Relaxed surfaces of PtCuO2 (Pmmm)

Miller indices refer to the conventional cell with roughly a = 2.9 Å, b = 3.1 Å, c = 5.3 Å. A slab's termination, or an adsorbate's site, needn't be the most stable one. Unless it was free, the lattice is the bulk crystal's, which may come from another functional.

A (101) slab (6 Cu, 12 O and 6 Pt atoms, net moment 1.1 μB), relaxed in RPBE:
24
Lattice="3.1475 0 0 0 12.2481 0 0 0 20.8031" pbc="T T F"
O 1.574 3.358 7.204
O 1.574 9.482 7.204
Cu 1.574 1.534 7.723
Cu 1.574 7.658 7.723
Pt 0 4.501 7.825
Pt 0 10.625 7.825
O 1.574 5.777 8.332
O 1.574 11.901 8.332
O 1.574 1.936 9.849
O 1.574 8.06 9.849
Cu 1.574 0.068 10.402
Pt 0 3.13 10.401
Cu 1.574 6.192 10.402
Pt 0 9.254 10.402
O 1.574 4.324 10.954
O 1.574 10.449 10.954
O 1.574 0.483 12.471
O 1.574 6.607 12.471
Pt 0 1.76 12.978
Pt 0 7.884 12.978
Cu 1.574 4.727 13.08
Cu 1.574 10.851 13.08
O 1.574 2.902 13.599
O 1.574 9.026 13.599

A (101) slab with CO added as an adsorbate (1 C, 12 Cu, 25 O and 12 Pt atoms, net moment 2.3 μB), relaxed in RPBE with the first 28 atoms held:
50
Lattice="6.295 0 0 0 12.2481 0 0 0 20.8031" pbc="T T F"
O 1.574 3.358 5.954
O 4.721 3.358 5.954
O 1.574 9.482 5.954
O 4.721 9.482 5.954
Cu 1.574 1.534 6.473
Cu 4.721 1.534 6.473
Cu 1.574 7.658 6.473
Cu 4.721 7.658 6.473
Pt 0 4.501 6.575
Pt 3.147 4.501 6.575
Pt 0 10.625 6.575
Pt 3.147 10.625 6.575
O 1.574 5.777 7.082
O 4.721 5.777 7.082
O 1.574 11.901 7.082
O 4.721 11.901 7.082
O 1.574 1.936 8.599
O 4.721 1.936 8.599
O 1.574 8.06 8.599
O 4.721 8.06 8.599
Cu 1.574 0.068 9.152
Cu 4.721 0.068 9.152
Pt 0 3.13 9.151
Pt 3.147 3.13 9.151
Cu 1.574 6.192 9.152
Cu 4.721 6.192 9.152
Pt 0 9.254 9.152
Pt 3.147 9.254 9.152
O 1.574 4.322 9.695
O 4.721 4.322 9.695
O 1.568 10.449 9.76
O 4.728 10.448 9.756
O 1.575 0.549 11.161
O 4.715 0.548 11.162
O 1.57 6.562 11.184
O 4.719 6.562 11.183
Pt 3.145 1.816 11.678
Pt 6.293 1.788 11.695
Pt 3.145 7.805 11.722
Pt 6.292 7.829 11.695
Cu 1.557 4.724 11.831
Cu 4.733 4.723 11.832
Cu 1.844 10.809 11.837
Cu 4.454 10.81 11.834
O 1.562 8.92 12.349
O 4.727 8.922 12.35
O 1.568 2.918 12.353
O 4.723 2.917 12.354
C 3.147 11.171 13.28
O 3.155 11.344 14.43

A (101) slab with CO added as an adsorbate (1 C, 12 Cu, 25 O and 12 Pt atoms, net moment 2.1 μB), relaxed in RPBE with the first 28 atoms held:
50
Lattice="6.295 0 0 0 12.2481 0 0 0 20.8031" pbc="T T F"
O 1.574 3.358 5.954
O 4.721 3.358 5.954
O 1.574 9.482 5.954
O 4.721 9.482 5.954
Cu 1.574 1.534 6.473
Cu 4.721 1.534 6.473
Cu 1.574 7.658 6.473
Cu 4.721 7.658 6.473
Pt 0 4.501 6.575
Pt 3.147 4.501 6.575
Pt 0 10.625 6.575
Pt 3.147 10.625 6.575
O 1.574 5.777 7.082
O 4.721 5.777 7.082
O 1.574 11.901 7.082
O 4.721 11.901 7.082
O 1.574 1.936 8.599
O 4.721 1.936 8.599
O 1.574 8.06 8.599
O 4.721 8.06 8.599
Cu 1.574 0.068 9.152
Cu 4.721 0.068 9.152
Pt 0 3.13 9.151
Pt 3.147 3.13 9.151
Cu 1.574 6.192 9.152
Cu 4.721 6.192 9.152
Pt 0 9.254 9.152
Pt 3.147 9.254 9.152
O 1.573 4.315 9.741
O 4.725 4.322 9.722
O 4.733 10.433 9.687
O 1.571 10.458 9.71
O 4.535 0.368 11.09
O 4.749 6.644 11.205
O 1.604 6.708 11.16
O 1.585 0.521 11.375
Pt 0.018 7.937 11.72
Pt 3.174 7.934 11.715
Pt 3.201 1.762 11.762
Cu 4.721 4.727 11.799
Cu 4.584 10.826 11.807
Cu 1.897 4.996 11.931
Cu 1.641 10.892 11.884
Pt 6.266 1.688 11.955
O 4.722 2.885 12.332
O 4.734 9.04 12.385
O 1.599 9.065 12.354
O 2.17 3.275 12.752
C 0.963 2.805 13.241
O 0.551 3.108 14.335

A (101) slab with CO2H added as an adsorbate (1 C, 12 Cu, 1 H, 26 O and 12 Pt atoms, net moment 1.8 μB), relaxed in RPBE with the first 28 atoms held:
52
Lattice="6.295 0 0 0 12.2481 0 0 0 20.8031" pbc="T T F"
O 1.574 3.358 5.954
O 4.721 3.358 5.954
O 1.574 9.482 5.954
O 4.721 9.482 5.954
Cu 1.574 1.534 6.473
Cu 4.721 1.534 6.473
Cu 1.574 7.658 6.473
Cu 4.721 7.658 6.473
Pt 0 4.501 6.575
Pt 3.147 4.501 6.575
Pt 0 10.625 6.575
Pt 3.147 10.625 6.575
O 1.574 5.777 7.082
O 4.721 5.777 7.082
O 1.574 11.901 7.082
O 4.721 11.901 7.082
O 1.574 1.936 8.599
O 4.721 1.936 8.599
O 1.574 8.06 8.599
O 4.721 8.06 8.599
Cu 1.574 0.068 9.152
Cu 4.721 0.068 9.152
Pt 0 3.13 9.151
Pt 3.147 3.13 9.151
Cu 1.574 6.192 9.152
Cu 4.721 6.192 9.152
Pt 0 9.254 9.152
Pt 3.147 9.254 9.152
O 1.571 4.32 9.706
O 4.725 4.316 9.714
O 1.574 10.45 9.749
O 4.721 10.449 9.705
O 1.599 0.515 11.157
O 4.708 0.489 11.203
O 1.551 6.613 11.21
O 4.709 6.61 11.213
Pt 3.152 1.781 11.719
Pt 3.127 7.873 11.729
Pt 6.277 7.882 11.728
Pt 0.017 1.763 11.754
Cu 1.549 4.758 11.833
Cu 4.666 10.824 11.802
Cu 4.739 4.761 11.867
Cu 1.549 10.857 11.857
O 1.594 2.938 12.362
O 4.726 2.931 12.441
O 1.561 9.005 12.356
O 4.693 9.012 12.351
C 0.021 0.824 13.584
O 0.608 12.021 13.784
H 5.153 2.222 14.032
O 5.608 1.465 14.508

A (101) slab with CO2H added as an adsorbate (1 C, 12 Cu, 1 H, 26 O and 12 Pt atoms, net moment 1.9 μB), relaxed in RPBE with the first 28 atoms held:
52
Lattice="6.295 0 0 0 12.2481 0 0 0 20.8031" pbc="T T F"
O 1.574 3.358 5.954
O 4.721 3.358 5.954
O 1.574 9.482 5.954
O 4.721 9.482 5.954
Cu 1.574 1.534 6.473
Cu 4.721 1.534 6.473
Cu 1.574 7.658 6.473
Cu 4.721 7.658 6.473
Pt 0 4.501 6.575
Pt 3.147 4.501 6.575
Pt 0 10.625 6.575
Pt 3.147 10.625 6.575
O 1.574 5.777 7.082
O 4.721 5.777 7.082
O 1.574 11.901 7.082
O 4.721 11.901 7.082
O 1.574 1.936 8.599
O 4.721 1.936 8.599
O 1.574 8.06 8.599
O 4.721 8.06 8.599
Cu 1.574 0.068 9.152
Cu 4.721 0.068 9.152
Pt 0 3.13 9.151
Pt 3.147 3.13 9.151
Cu 1.574 6.192 9.152
Cu 4.721 6.192 9.152
Pt 0 9.254 9.152
Pt 3.147 9.254 9.152
O 1.571 4.319 9.706
O 4.724 4.319 9.706
O 1.575 10.45 9.727
O 4.72 10.45 9.727
O 1.594 0.507 11.187
O 4.701 0.507 11.187
O 1.568 6.609 11.207
O 4.727 6.609 11.207
Pt 3.147 1.792 11.723
Pt 0 7.876 11.73
Pt 3.147 7.865 11.729
Pt 0 1.771 11.766
Cu 1.55 4.761 11.84
Cu 4.745 4.761 11.84
Cu 1.58 10.828 11.815
Cu 4.715 10.828 11.815
O 1.58 2.949 12.393
O 4.715 2.949 12.393
O 1.585 9 12.353
O 4.71 9 12.353
C 0 0.801 13.562
O 0 11.828 13.629
H 0 2.496 14.4
O 0 1.556 14.669
